Relaxed point defects in La2Ti2O7 (P21)

Each is one defect in a periodic cell, named by the atoms that it adds and removes. Nearby atoms may have rearranged, and its site needn't be the most stable one. Unless it was free, the lattice is the bulk crystal's, which may come from another functional.

One interstitial Br atom (BrLa16O56Ti16, charge -1), relaxed in r2SCAN:
89
Lattice="7.784 -5.5638 -0.0024 7.784 5.5638 -0.0024 -1.9456 0 12.9324" pbc="T T T"
La 4.824 0.019 0.64
O 3.021 -1.573 0.797
O 10.667 -1.473 0.754
O 6.66 -1.522 0.942
O 6.815 4.16 0.883
O 6.925 -4.229 1.066
O 6.729 1.464 1.103
La 12.612 -0.001 1.181
O 10.547 1.232 1.234
O 2.988 1.339 1.309
La 8.662 -0.162 1.376
La 1.055 -0.138 1.39
Ti 6.728 -2.87 2.216
Ti 10.673 -2.692 2.192
Ti 10.72 2.702 2.167
Ti 6.793 2.886 2.23
O 4.855 -3.236 2.342
O 8.75 -2.587 2.369
O 8.743 2.985 2.371
O 4.854 3.283 2.503
Br 4.86 -0.43 3.412
O 10.524 -0.66 3.568
O 2.097 -0.485 3.589
O 7.626 -0.469 3.601
O 6.968 4.91 3.573
O 6.846 -3.339 4.116
O 2.875 2.233 4.073
O 6.843 2.233 4.078
O 10.653 2.22 4.1
Ti 2.878 0.516 4.944
Ti 6.845 -5.096 4.972
La 8.749 -2.139 4.976
Ti 6.859 0.52 4.96
Ti 10.651 0.478 4.953
La 4.85 3.365 4.978
La 8.769 3.431 4.977
O 12.636 0.56 5.107
La 4.858 -2.579 5.376
O 0.901 0.639 5.464
O 8.814 0.644 5.487
O 4.868 1.101 5.491
O 3.143 -0.983 6.113
O 6.57 -0.962 6.147
O 10.85 -0.993 6.281
O 6.648 4.576 6.284
O 2.777 1.802 6.741
O 6.646 -3.754 6.794
O 6.947 1.795 6.787
O 10.841 1.816 6.79
O 8.689 -1.974 7.562
O 8.807 3.595 7.575
La 4.899 0.504 7.697
La 12.644 0.335 7.812
Ti 10.652 -2.321 7.922
La 0.897 0.599 7.902
La 8.783 0.583 7.948
O 4.854 3.196 7.935
Ti 2.897 -2.277 8.028
O 4.855 -2.204 7.995
Ti 6.859 3.254 7.973
Ti 6.824 -2.258 8.055
O 2.942 -0.465 8.736
O 10.727 -0.584 8.914
O 6.791 -0.507 8.854
O 6.754 4.99 8.905
O 2.457 2.163 9.367
O 7.248 2.207 9.436
O 10.337 2.19 9.442
O 7.162 -3.357 9.457
O 4.867 0.808 10.292
Ti 2.973 0.401 10.447
O 12.647 0.668 10.405
O 0.98 0.112 10.464
O 8.744 0.155 10.538
Ti -0.897 0.282 10.716
Ti 6.803 0.337 10.681
Ti 10.729 0.302 10.677
La 8.73 -2.458 11.418
La 8.763 2.983 11.394
O 3.124 -1.128 11.484
O 6.602 -1.146 11.707
La 4.901 -2.833 11.795
O 10.821 -1.143 11.751
La 4.905 2.858 11.793
O 6.754 4.385 11.769
O 2.819 1.617 11.901
O 6.975 -4.028 12.069
O 6.872 1.55 12.057
O 10.609 1.541 12.089

One interstitial Br atom (BrLa16O56Ti16, charge +1), loosely relaxed in r2SCAN:
89
Lattice="7.784 -5.5638 -0.0024 7.784 5.5638 -0.0024 -1.9456 0 12.9324" pbc="T T T"
O 2.935 -1.447 0.741
La 12.671 0.126 0.692
O 10.853 -1.551 0.756
O 6.825 -1.376 0.873
O 6.691 4.111 0.92
O 6.827 -4.062 1.053
La 0.938 -0.102 1.102
O 6.996 1.434 1.138
La 8.849 -0.135 1.16
La 4.885 0.021 1.238
O 2.836 1.243 1.225
O 10.688 1.407 1.357
Ti 10.719 -2.844 2.133
Ti 6.839 -2.657 2.222
Ti 10.669 2.961 2.229
Ti 6.755 2.821 2.273
O 8.801 -2.512 2.355
O 4.911 2.448 2.443
O 4.899 -2.427 2.46
O 8.757 3.373 2.527
Br 11.914 -0.508 3.359
O 3.11 -0.691 3.515
O 10.045 -0.427 3.516
O 6.888 -0.78 3.611
O 6.298 4.821 3.656
O 6.908 -3.455 4.025
O 6.992 2.097 4.099
O 2.861 2.186 4.078
O 10.639 2.204 4.108
La 4.883 -2.191 4.92
Ti 2.906 0.429 4.896
Ti 6.747 -5.066 5.041
La 8.782 -2.236 5.049
Ti 6.861 0.396 4.979
O 0.952 0.257 5.096
La 8.774 3.334 5.115
O 4.892 0.624 5.189
Ti 10.648 0.608 5.199
La 4.973 3.016 5.252
O 8.726 0.384 5.465
O 12.712 1.029 5.472
O 10.993 -1.027 6.133
O 3.093 -1.031 6.253
O 6.602 -1.037 6.304
O 6.593 4.576 6.315
O 7.107 -3.798 6.7
O 2.81 1.768 6.695
O 6.835 1.792 6.736
O 10.515 1.754 6.721
O 8.795 -1.918 7.608
O 8.749 3.577 7.641
La 4.884 0.426 7.783
La 12.725 0.493 7.788
O 4.877 -2.51 7.872
La 1.007 0.493 7.937
O 4.854 3.078 7.921
Ti 2.937 -2.288 7.983
Ti 6.881 -2.316 7.959
Ti 10.687 -2.339 7.977
La 8.701 0.546 7.967
Ti 6.839 3.251 8.041
O 10.819 -0.553 8.761
O 3.04 -0.623 8.902
O 6.705 -0.634 8.905
O 6.74 4.949 8.91
O 10.332 2.119 9.345
O 7.222 -3.452 9.374
O 2.551 2.135 9.401
O 7.185 2.118 9.437
O 12.68 0.788 10.33
O 8.785 0.052 10.429
O 4.885 0.694 10.417
O 0.993 0.096 10.472
Ti 10.767 0.362 10.464
Ti -0.947 0.347 10.655
Ti 2.963 0.326 10.69
Ti 6.868 0.309 10.677
La 8.809 -2.519 11.373
La 8.767 3.127 11.42
O 10.926 -1.12 11.539
O 3.067 -1.134 11.74
O 6.649 4.445 11.749
La 4.914 -2.693 11.771
O 6.762 -1.164 11.752
O 10.608 1.615 11.891
La 4.917 2.742 11.851
O 6.94 -4.005 12.032
O 2.845 1.545 12.094
O 7.001 1.522 12.061

One interstitial Br atom (BrLa16O56Ti16, charge +3), loosely relaxed in r2SCAN:
89
Lattice="7.784 -5.5638 -0.0024 7.784 5.5638 -0.0024 -1.9456 0 12.9324" pbc="T T T"
Br 5.814 2.834 0.039
O 3.01 -1.281 0.841
O 10.807 -1.273 0.803
O 6.647 -1.231 0.925
La 8.724 0.039 0.974
La 0.993 0.063 1.015
O 6.621 4.361 0.976
O 6.914 -3.928 1.204
O 10.494 1.633 1.214
O 2.802 1.547 1.349
O 6.764 1.734 1.275
La 12.554 0.371 1.59
La 4.773 0.178 1.699
Ti 6.884 -2.455 2.306
Ti 10.717 -2.477 2.255
Ti 10.68 3.074 2.286
O 4.81 -2.717 2.48
O 8.733 -2.038 2.524
O 4.823 2.912 2.622
Ti 6.885 3.255 2.591
O 8.732 3.563 2.597
O 3.255 -0.716 3.549
O 11.02 -0.675 3.542
O 6.422 -0.734 3.567
O 6.442 4.839 3.609
O 6.923 -3.467 4.044
O 2.746 2.135 4.086
O 6.973 2.124 4.084
O 10.557 2.115 4.051
Ti 2.92 0.434 4.948
Ti 10.698 0.413 4.948
Ti 6.811 -5.099 5.024
La 4.845 -2.333 4.984
Ti 6.803 0.385 4.97
La 4.804 3.246 5.031
O 0.953 0.188 5.14
O 8.743 0.177 5.111
La 8.749 -2.333 5.162
O 4.86 0.814 5.246
La 8.84 3.226 5.236
O 12.636 0.789 5.291
O 3.142 -1.053 6.239
O 6.568 -1.055 6.248
O 10.898 -1.05 6.27
O 6.59 4.506 6.316
O 7.013 -3.847 6.666
O 2.696 1.709 6.692
O 7.062 1.713 6.655
O 10.46 1.751 6.71
O 8.743 -2.008 7.667
La 4.851 0.357 7.694
O 8.77 3.586 7.688
La 12.639 0.468 7.761
Ti 6.905 3.179 7.848
O 4.853 -2.574 7.854
Ti 10.642 -2.384 7.949
La 0.974 0.464 7.947
O 4.871 2.913 7.893
Ti 2.92 -2.403 8.044
Ti 6.812 -2.367 7.99
La 8.785 0.43 7.98
O 3.002 -0.65 8.844
O 6.702 -0.69 8.862
O 10.904 -0.723 8.908
O 6.58 4.789 8.98
O 7.122 2.053 9.343
O 7.132 -3.541 9.353
O 10.393 1.982 9.42
O 2.623 2.12 9.43
O 4.842 0.679 10.243
O 12.628 0.646 10.449
La 5.095 3.13 10.388
O 8.756 0.031 10.476
O 0.993 0.177 10.452
Ti 2.979 0.198 10.618
Ti -0.902 0.331 10.641
Ti 6.791 0.278 10.624
Ti 10.74 0.305 10.688
La 8.725 -2.505 11.448
O 10.912 -1.394 11.51
O 3.026 -1.327 11.522
La 8.732 2.956 11.733
O 6.705 4.421 11.734
O 6.666 -1.17 11.75
La 4.831 -2.793 11.917
O 6.768 1.546 11.938
O 6.929 -4.008 12.034
O 2.839 1.367 12.187
O 10.593 1.377 12.188

One interstitial Br atom (BrLa16O56Ti16, charge +5), loosely relaxed in r2SCAN:
89
Lattice="7.784 -5.5638 -0.0024 7.784 5.5638 -0.0024 -1.9456 0 12.9324" pbc="T T T"
Br 5.074 3.345 0.236
O 11.319 -1.468 0.622
O 2.961 -1.223 0.841
O 6.734 -1.174 0.92
O 6.319 4.44 0.947
La 0.917 0.082 0.993
La 8.708 0.19 0.968
O 6.936 -3.843 1.212
O 10.572 1.664 1.238
O 6.919 1.661 1.282
La 4.825 0.202 1.51
O 2.702 1.489 1.466
La 12.638 0.647 1.926
Ti 6.93 -2.357 2.323
Ti 10.647 3.167 2.278
Ti 10.635 -2.604 2.419
O 4.847 -2.581 2.462
O 8.826 -1.963 2.471
O 4.854 2.732 2.473
Ti 6.913 3.024 2.468
O 8.717 3.551 2.513
O 11.086 -0.715 3.505
O 6.48 -0.75 3.59
O 3.248 -0.739 3.579
O 6.443 4.793 3.588
O 6.942 -3.491 3.986
O 10.587 2.077 4.009
O 6.977 2.113 4.077
O 2.78 2.154 4.11
Ti 10.708 0.389 4.933
Ti 6.831 -5.153 4.956
La 4.862 -2.334 4.989
Ti 2.945 0.384 4.992
Ti 6.813 0.378 4.991
La 4.869 3.24 5.034
O 8.767 0.149 5.121
O 0.976 0.167 5.128
La 8.731 -2.368 5.242
O 12.649 0.776 5.231
La 8.837 3.202 5.21
O 4.873 0.791 5.269
O 3.143 -1.063 6.286
O 6.597 -1.066 6.287
O 10.928 -1.072 6.282
O 6.595 4.511 6.322
O 7.026 -3.83 6.616
O 7.07 1.709 6.628
O 2.681 1.699 6.683
O 10.479 1.723 6.709
O 8.756 -2.03 7.735
La 12.648 0.412 7.75
O 8.767 3.552 7.682
O 4.842 -2.599 7.837
La 4.855 0.353 7.76
Ti 6.778 -2.397 7.931
Ti 10.691 -2.392 7.94
La 0.976 0.42 7.92
La 8.777 0.41 7.949
O 4.874 2.875 7.901
Ti 6.889 3.154 7.867
Ti 2.911 -2.389 8.019
O 6.702 -0.776 8.934
O 3.004 -0.703 8.924
O 10.918 -0.778 8.985
O 6.538 4.705 9.012
O 7.101 -3.633 9.28
O 7.095 1.974 9.307
O 10.386 1.988 9.446
O 2.638 2.053 9.397
O 4.835 0.641 10.331
O 0.953 0.126 10.415
O 8.784 0.018 10.453
O 12.623 0.688 10.455
La 5.127 3 10.522
Ti -0.964 0.297 10.636
Ti 6.824 0.267 10.63
Ti 10.73 0.478 10.632
Ti 2.92 0.258 10.679
La 8.625 -2.566 10.921
O 10.949 -1.466 11.593
O 3.023 -1.18 11.724
O 6.756 -1.139 11.807
La 8.763 3.033 11.753
O 6.646 4.427 11.786
La 4.859 -2.722 11.943
O 6.806 1.586 11.918
O 6.954 -3.989 11.98
O 2.591 1.591 12.12
O 10.612 1.406 12.187

One interstitial Br atom (BrLa16O56Ti16, atomic moments summing to 0.8 μB), loosely relaxed in r2SCAN:
89
Lattice="7.784 -5.5638 -0.0024 7.784 5.5638 -0.0024 -1.9456 0 12.9324" pbc="T T T"
La 4.878 0.053 0.649
O 3.038 -1.586 0.737
O 10.678 -1.469 0.757
O 6.658 -1.522 0.949
O 6.831 4.173 0.866
O 6.952 -4.216 1.047
O 6.778 1.492 1.125
La 1.069 -0.119 1.216
La 12.633 -0.003 1.186
O 10.555 1.221 1.225
La 8.666 -0.171 1.346
O 2.996 1.355 1.31
Ti 10.757 2.699 2.13
Ti 6.762 -2.87 2.218
Ti 10.697 -2.68 2.202
Ti 6.853 2.928 2.243
O 4.886 -3.25 2.348
O 8.755 -2.539 2.385
O 8.79 3.063 2.373
O 4.868 3.282 2.511
Br 4.357 -0.568 3.344
O 10.473 -0.641 3.539
O 7.298 -0.541 3.59
O 1.991 -0.312 3.647
O 6.945 4.866 3.595
O 6.869 -3.37 4.117
O 6.881 2.213 4.074
O 10.637 2.222 4.087
O 2.891 2.269 4.098
Ti 10.654 0.475 4.937
Ti 6.848 -5.112 4.971
La 8.734 -2.123 4.976
Ti 6.853 0.517 4.989
La 4.887 3.379 4.97
La 8.772 3.395 5.047
Ti 2.923 0.626 5.112
O 12.634 0.556 5.1
La 4.878 -2.585 5.375
O 8.784 0.55 5.433
O 4.913 1.062 5.442
O 0.918 0.598 5.469
O 3.156 -0.984 6.133
O 6.541 -0.967 6.206
O 10.86 -1.004 6.259
O 6.646 4.575 6.295
O 2.799 1.771 6.735
O 6.683 -3.767 6.785
O 6.981 1.813 6.787
O 10.781 1.82 6.756
O 8.708 -1.984 7.562
O 8.805 3.622 7.601
La 4.934 0.509 7.732
La 12.649 0.377 7.813
Ti 10.665 -2.291 7.944
La 0.901 0.59 7.921
O 4.857 3.173 7.924
Ti 2.901 -2.282 8.029
O 4.855 -2.288 8.002
La 8.775 0.567 7.956
Ti 6.857 3.261 7.986
Ti 6.829 -2.272 8.054
O 2.981 -0.477 8.743
O 10.747 -0.594 8.904
O 6.788 -0.538 8.876
O 6.739 4.992 8.903
O 2.489 2.162 9.352
O 7.234 2.195 9.435
O 10.335 2.175 9.432
O 7.186 -3.374 9.458
O 4.885 0.8 10.307
O 0.992 0.098 10.444
O 12.654 0.686 10.402
O 8.756 0.144 10.528
Ti 2.971 0.392 10.453
Ti -0.905 0.302 10.686
Ti 6.804 0.339 10.694
Ti 10.725 0.316 10.684
La 8.748 -2.443 11.433
La 8.777 2.995 11.383
O 3.135 -1.121 11.5
O 6.617 -1.137 11.746
O 10.833 -1.136 11.746
La 4.906 -2.823 11.797
La 4.91 2.86 11.78
O 6.756 4.404 11.755
O 2.829 1.626 11.892
O 6.99 -4.035 12.066
O 10.621 1.547 12.088
O 6.888 1.556 12.059

One interstitial Br atom (BrLa16O56Ti16, charge +2, atomic moments summing to 0.9 μB), loosely relaxed in r2SCAN:
89
Lattice="7.784 -5.5638 -0.0024 7.784 5.5638 -0.0024 -1.9456 0 12.9324" pbc="T T T"
Br 5.639 2.621 0.003
O 10.833 -1.372 0.791
O 3.033 -1.339 0.831
O 6.647 -1.3 0.924
La 0.986 -0.031 1.005
La 8.764 -0.03 0.997
O 6.615 4.193 0.962
O 6.934 -3.994 1.209
O 10.54 1.561 1.222
La 12.592 0.27 1.543
O 2.776 1.44 1.468
O 7.004 1.414 1.681
La 4.812 0.144 1.757
Ti 6.878 -2.518 2.305
Ti 10.707 -2.548 2.271
Ti 10.695 3.013 2.267
O 4.835 -2.742 2.495
O 8.737 -2.074 2.536
Ti 6.914 3.052 2.494
O 4.834 2.825 2.645
O 8.76 3.524 2.596
O 11.037 -0.67 3.511
O 6.426 -0.758 3.607
O 3.274 -0.719 3.567
O 6.461 4.845 3.585
O 6.93 -3.462 4.057
O 10.57 2.12 4.058
O 2.745 2.157 4.124
O 6.956 2.2 4.219
Ti 10.701 0.41 4.923
Ti 6.797 -5.136 4.958
La 4.853 -2.33 4.988
Ti 2.927 0.441 4.95
Ti 6.801 0.409 4.973
La 4.822 3.27 5.008
O 8.738 0.202 5.107
La 8.738 -2.323 5.173
O 0.962 0.205 5.153
O 4.857 0.832 5.243
La 8.842 3.257 5.204
O 12.638 0.789 5.274
O 3.155 -1.036 6.243
O 10.892 -1.04 6.237
O 6.557 -1.022 6.271
O 6.589 4.533 6.317
O 7.002 -3.795 6.681
O 2.7 1.736 6.713
O 7.022 1.712 6.723
O 10.473 1.773 6.706
O 8.737 -1.957 7.668
La 4.861 0.42 7.693
La 12.649 0.483 7.727
O 8.761 3.61 7.669
O 4.851 -2.556 7.872
Ti 10.639 -2.337 7.948
La 0.957 0.494 7.911
O 4.856 2.973 7.926
Ti 6.893 3.22 7.867
Ti 2.919 -2.37 8.011
Ti 6.804 -2.33 7.986
La 8.764 0.477 7.978
O 3.007 -0.604 8.802
O 10.866 -0.631 8.841
O 6.685 -0.644 8.878
O 6.577 4.841 8.966
O 7.164 -3.488 9.371
O 7.11 2.128 9.386
O 10.357 2.06 9.409
O 2.592 2.182 9.436
O 4.806 0.749 10.269
O 0.991 0.134 10.382
O 12.647 0.691 10.424
O 8.721 0.141 10.478
La 5.085 3.207 10.456
Ti 2.967 0.186 10.566
Ti 6.768 0.343 10.639
Ti -0.875 0.374 10.631
Ti 10.742 0.38 10.643
La 8.717 -2.414 11.343
O 10.863 -1.279 11.364
O 3.058 -1.333 11.466
O 6.653 -1.142 11.725
La 8.745 2.946 11.682
O 6.728 4.447 11.72
La 4.86 -2.798 11.923
O 6.98 -3.999 12.041
O 6.748 1.581 11.975
O 2.606 1.299 12.156
O 10.616 1.418 12.182

One interstitial Br atom (BrLa16O56Ti16, charge +4, atomic moments summing to 0.9 μB), loosely relaxed in r2SCAN:
89
Lattice="7.784 -5.5638 -0.0024 7.784 5.5638 -0.0024 -1.9456 0 12.9324" pbc="T T T"
Br 5.927 2.816 0.019
O 10.802 -1.27 0.795
O 3.009 -1.268 0.857
O 6.637 -1.224 0.932
La 8.726 0.033 0.966
La 0.993 0.084 1.006
O 6.596 4.338 0.958
O 6.898 -3.931 1.194
O 10.487 1.648 1.204
O 2.783 1.548 1.322
O 6.803 1.748 1.256
La 12.535 0.389 1.591
La 4.767 0.188 1.744
Ti 10.684 -2.478 2.231
Ti 6.868 -2.459 2.299
Ti 10.683 3.082 2.289
O 4.809 -2.722 2.482
O 8.732 -2.052 2.513
O 4.825 2.864 2.515
Ti 6.9 3.269 2.626
O 8.726 3.575 2.596
O 11.037 -0.706 3.547
O 3.253 -0.735 3.57
O 6.422 -0.744 3.574
O 6.413 4.829 3.6
O 6.921 -3.478 4.038
O 10.554 2.1 4.047
O 2.765 2.125 4.073
O 6.957 2.121 4.075
Ti 10.698 0.405 4.939
Ti 6.812 -5.098 5.03
La 4.844 -2.341 4.99
Ti 2.92 0.432 4.958
Ti 6.807 0.37 4.979
La 4.792 3.247 5.022
O 0.953 0.186 5.135
O 8.746 0.166 5.101
La 8.751 -2.347 5.152
O 4.862 0.814 5.247
La 8.854 3.221 5.246
O 12.633 0.778 5.291
O 3.142 -1.05 6.263
O 6.57 -1.061 6.253
O 10.897 -1.053 6.282
O 6.598 4.492 6.304
O 7.084 1.707 6.643
O 7.008 -3.856 6.656
O 2.691 1.704 6.69
O 10.46 1.748 6.713
O 8.742 -2.02 7.669
La 4.854 0.364 7.694
O 8.778 3.586 7.691
O 4.849 -2.574 7.848
La 12.639 0.462 7.762
Ti 6.913 3.172 7.83
Ti 10.637 -2.388 7.942
O 4.874 2.915 7.87
Ti 2.92 -2.418 8.042
Ti 6.807 -2.367 7.989
La 8.783 0.418 7.983
La 0.962 0.467 7.952
O 3 -0.652 8.871
O 6.696 -0.696 8.866
O 10.917 -0.748 8.936
O 6.591 4.786 8.979
O 7.113 -3.552 9.343
O 7.115 2.039 9.325
O 10.409 1.969 9.422
O 2.643 2.123 9.444
O 4.834 0.696 10.252
La 5.109 3.151 10.338
O 8.762 0.022 10.483
O 1.002 0.241 10.482
O 12.624 0.633 10.46
Ti 2.97 0.208 10.589
Ti -0.918 0.348 10.646
Ti 6.787 0.289 10.617
Ti 10.733 0.304 10.702
La 8.71 -2.493 11.439
O 3.015 -1.28 11.546
O 10.918 -1.409 11.57
O 6.66 -1.158 11.747
O 6.701 4.434 11.736
La 8.72 2.971 11.755
La 4.825 -2.772 11.908
O 6.758 1.558 11.932
O 6.911 -3.989 12.031
O 10.589 1.386 12.187
O 2.894 1.431 12.287
